Relaxed structures: Pm-3m PdCu3(111) on Fm-3m Cu(111)

3 cells of PdCu3(111) on 13 of Cu(111), with [11-2] along [3-41]; the film is strained by +1.4% and +1.4% in the plane and −0.7% along its normal. The learned potential PET-MAD placed the film on the substrate, for up to three pairs of terminations. DFT then relaxed up to 6 Å on each side of the interface, with the rest of the substrate held and the rest of the film rigid, and the same atoms of each slab alone.

The interface (132 Cu and 18 Pd atoms), relaxed in r2SCAN+rVV10:
150
Lattice="-2.5239 8.7432 0 -6.3098 -6.5574 0 0 0 35.84" pbc="T T F"
Cu -6.309 -3.648 6.554
Cu -3.785 -3.648 6.554
Cu -7.571 -1.462 6.554
Cu -5.047 -1.462 6.554
Cu -2.523 -1.462 6.554
Cu -6.309 0.724 6.554
Cu -3.785 0.724 6.554
Cu -1.261 0.724 6.554
Cu -7.571 2.909 6.554
Cu -5.047 2.909 6.554
Cu -2.523 2.909 6.554
Cu -3.785 5.095 6.554
Cu -2.523 7.281 6.554
Cu -6.31 -5.106 8.581
Cu -5.048 -2.92 8.581
Cu -6.31 -0.734 8.581
Cu -3.786 -0.734 8.581
Cu -1.262 -0.734 8.581
Cu -7.572 1.452 8.581
Cu -5.048 1.452 8.581
Cu -2.524 1.452 8.581
Cu -6.31 3.638 8.581
Cu -3.786 3.638 8.581
Cu -1.262 3.638 8.581
Cu -5.048 5.823 8.581
Cu -2.524 5.823 8.581
Cu -5.043 -4.369 10.614
Cu -6.305 -2.184 10.614
Cu -3.781 -2.184 10.614
Cu -7.567 0.002 10.614
Cu -5.043 0.002 10.614
Cu -2.519 0.002 10.614
Cu -8.829 2.188 10.614
Cu -6.305 2.188 10.614
Cu -3.781 2.188 10.614
Cu -1.257 2.188 10.614
Cu -5.043 4.374 10.614
Cu -2.519 4.374 10.614
Cu -3.781 6.559 10.614
Cu -2.538 -1.455 12.649
Cu -6.322 -3.629 12.667
Cu -3.807 -3.646 12.671
Cu -5.053 -1.455 12.677
Cu -7.578 -1.445 12.675
Cu -6.299 0.725 12.655
Cu -3.784 0.738 12.666
Cu -1.269 0.741 12.657
Cu -7.581 2.914 12.659
Cu -5.058 2.92 12.667
Cu -2.535 2.934 12.667
Cu -3.803 5.106 12.663
Cu -2.529 7.289 12.651
Cu -6.312 -5.067 14.699
Cu -5.064 -2.899 14.742
Cu -6.309 -0.719 14.736
Cu -3.782 -0.691 14.714
Cu -1.282 -0.709 14.664
Cu -7.536 1.434 14.669
Cu -5.035 1.486 14.714
Cu -2.517 1.516 14.708
Cu -6.336 3.635 14.723
Cu -3.816 3.674 14.722
Cu -1.278 3.676 14.735
Cu -5.094 5.852 14.703
Cu -2.557 5.85 14.705
Cu -8.75 2.125 16.587
Cu -5.04 0.069 16.744
Cu -2.459 0.116 16.727
Cu -5.121 4.422 16.749
Cu -3.878 6.61 16.724
Cu -5.004 -4.378 16.803
Cu -6.333 -2.195 16.792
Cu -3.819 -2.068 16.783
Cu -7.639 -0.079 16.775
Cu -6.285 2.14 16.821
Cu -3.751 2.235 16.792
Cu -1.163 2.2 16.807
Cu -2.582 4.382 16.762
Cu -5.994 -3.7 18.889
Cu -3.404 -3.078 18.913
Pd -5.292 -1.201 18.902
Cu -2.81 -0.558 18.944
Pd -0.338 0.34 18.916
Cu -7.164 0.753 18.928
Cu -4.7 1.359 18.893
Cu -2.281 2.013 18.923
Cu -6.608 3.283 18.931
Pd -4 3.912 18.916
Cu -1.479 4.716 18.894
Cu -3.25 6.461 18.978
Cu -5.508 -5.183 21
Cu -4.867 -2.658 20.988
Pd -2.324 -1.945 21.002
Cu -6.758 -0.809 20.988
Cu -4.242 -0.105 21.003
Cu -1.742 0.621 21.018
Pd -6.119 1.75 21.009
Cu -3.616 2.448 21.019
Pd -1.103 3.176 20.969
Cu -5.477 4.272 21.012
Cu -2.958 4.994 21.018
Cu -2.334 7.596 21.011
Pd -4.426 -4.107 23.082
Cu -6.323 -2.287 23.066
Cu -3.797 -1.562 23.078
Cu -1.276 -0.828 23.086
Cu -5.693 0.264 23.081
Pd -3.173 0.99 23.093
Cu -0.646 1.725 23.077
Cu -7.581 2.091 23.089
Cu -5.057 2.818 23.098
Cu -2.527 3.538 23.087
Cu -4.423 5.36 23.094
Pd -1.901 6.099 23.081
Cu -5.884 -3.746 25.16
Cu -3.354 -3.017 25.163
Pd -5.248 -1.197 25.173
Cu -2.725 -0.47 25.162
Pd -0.2 0.26 25.173
Cu -7.14 0.626 25.163
Cu -4.622 1.354 25.16
Cu -2.092 2.083 25.163
Cu -6.511 3.173 25.162
Pd -3.986 3.903 25.173
Cu -1.463 4.631 25.162
Cu -3.36 6.455 25.16
Cu -5.452 -5.193 27.24
Cu -4.826 -2.666 27.24
Pd -2.305 -1.923 27.246
Cu -6.735 -0.828 27.24
Cu -4.19 -0.093 27.24
Cu -1.688 0.629 27.24
Pd -6.091 1.72 27.246
Cu -3.564 2.434 27.24
Pd -1.043 3.177 27.246
Cu -5.473 4.272 27.24
Cu -2.928 5.007 27.24
Cu -2.302 7.534 27.24
Pd -4.408 -4.109 29.341
Cu -6.275 -2.259 29.284
Cu -3.818 -1.55 29.282
Cu -1.227 -0.802 29.284
Cu -5.659 0.227 29.284
Pd -3.146 0.991 29.341
Cu -0.612 1.684 29.284
Cu -7.604 2.093 29.282
Cu -5.013 2.841 29.284
Cu -2.556 3.551 29.282
Cu -4.397 5.327 29.284
Pd -1.884 6.091 29.341

The strained slab of Pm-3m PdCu3(111) alone (54 Cu and 18 Pd atoms), relaxed in r2SCAN+rVV10:
72
Lattice="-2.5239 8.7432 0 -6.3098 -6.5574 0 0 0 24" pbc="T T F"
Cu -5.886 -3.755 6.845
Cu -3.428 -3.046 6.846
Pd -5.292 -1.195 6.787
Cu -2.779 -0.43 6.846
Pd -0.244 0.262 6.787
Cu -7.214 0.597 6.846
Cu -4.624 1.345 6.845
Cu -2.166 2.055 6.846
Cu -6.565 3.213 6.846
Pd -4.03 3.905 6.787
Cu -1.517 4.67 6.846
Cu -3.362 6.446 6.845
Cu -5.512 -5.212 8.887
Cu -4.875 -2.638 8.887
Pd -2.346 -1.923 8.884
Cu -6.751 -0.833 8.887
Cu -4.25 -0.112 8.887
Cu -1.703 0.624 8.887
Pd -6.132 1.72 8.884
Cu -3.613 2.462 8.887
Pd -1.084 3.177 8.884
Cu -5.489 4.267 8.887
Cu -2.988 4.988 8.887
Cu -2.351 7.563 8.887
Pd -4.451 -4.107 10.952
Cu -6.345 -2.286 10.966
Cu -3.82 -1.557 10.965
Cu -1.297 -0.829 10.966
Cu -5.714 0.265 10.966
Pd -3.189 0.993 10.952
Cu -0.666 1.722 10.966
Cu -7.606 2.086 10.965
Cu -5.083 2.814 10.966
Cu -2.559 3.543 10.965
Cu -4.452 5.365 10.966
Pd -1.927 6.093 10.952
Cu -5.928 -3.74 13.033
Cu -3.398 -3.012 13.035
Pd -5.292 -1.192 13.046
Cu -2.769 -0.464 13.034
Pd -0.244 0.265 13.046
Cu -7.184 0.631 13.035
Cu -4.666 1.36 13.033
Cu -2.136 2.089 13.035
Cu -6.555 3.179 13.034
Pd -4.03 3.908 13.046
Cu -1.507 4.636 13.034
Cu -3.404 6.46 13.033
Cu -5.496 -5.188 15.113
Cu -4.87 -2.66 15.112
Pd -2.349 -1.918 15.118
Cu -6.779 -0.822 15.113
Cu -4.234 -0.088 15.113
Cu -1.732 0.635 15.113
Pd -6.135 1.725 15.118
Cu -3.608 2.44 15.112
Pd -1.087 3.182 15.118
Cu -5.518 4.278 15.113
Cu -2.972 5.013 15.113
Cu -2.346 7.54 15.112
Pd -4.452 -4.104 17.213
Cu -6.319 -2.253 17.156
Cu -3.862 -1.544 17.154
Cu -1.271 -0.796 17.156
Cu -5.703 0.232 17.156
Pd -3.19 0.996 17.213
Cu -0.656 1.69 17.156
Cu -7.648 2.099 17.154
Cu -5.057 2.847 17.156
Cu -2.6 3.556 17.154
Cu -4.441 5.333 17.156
Pd -1.928 6.097 17.213
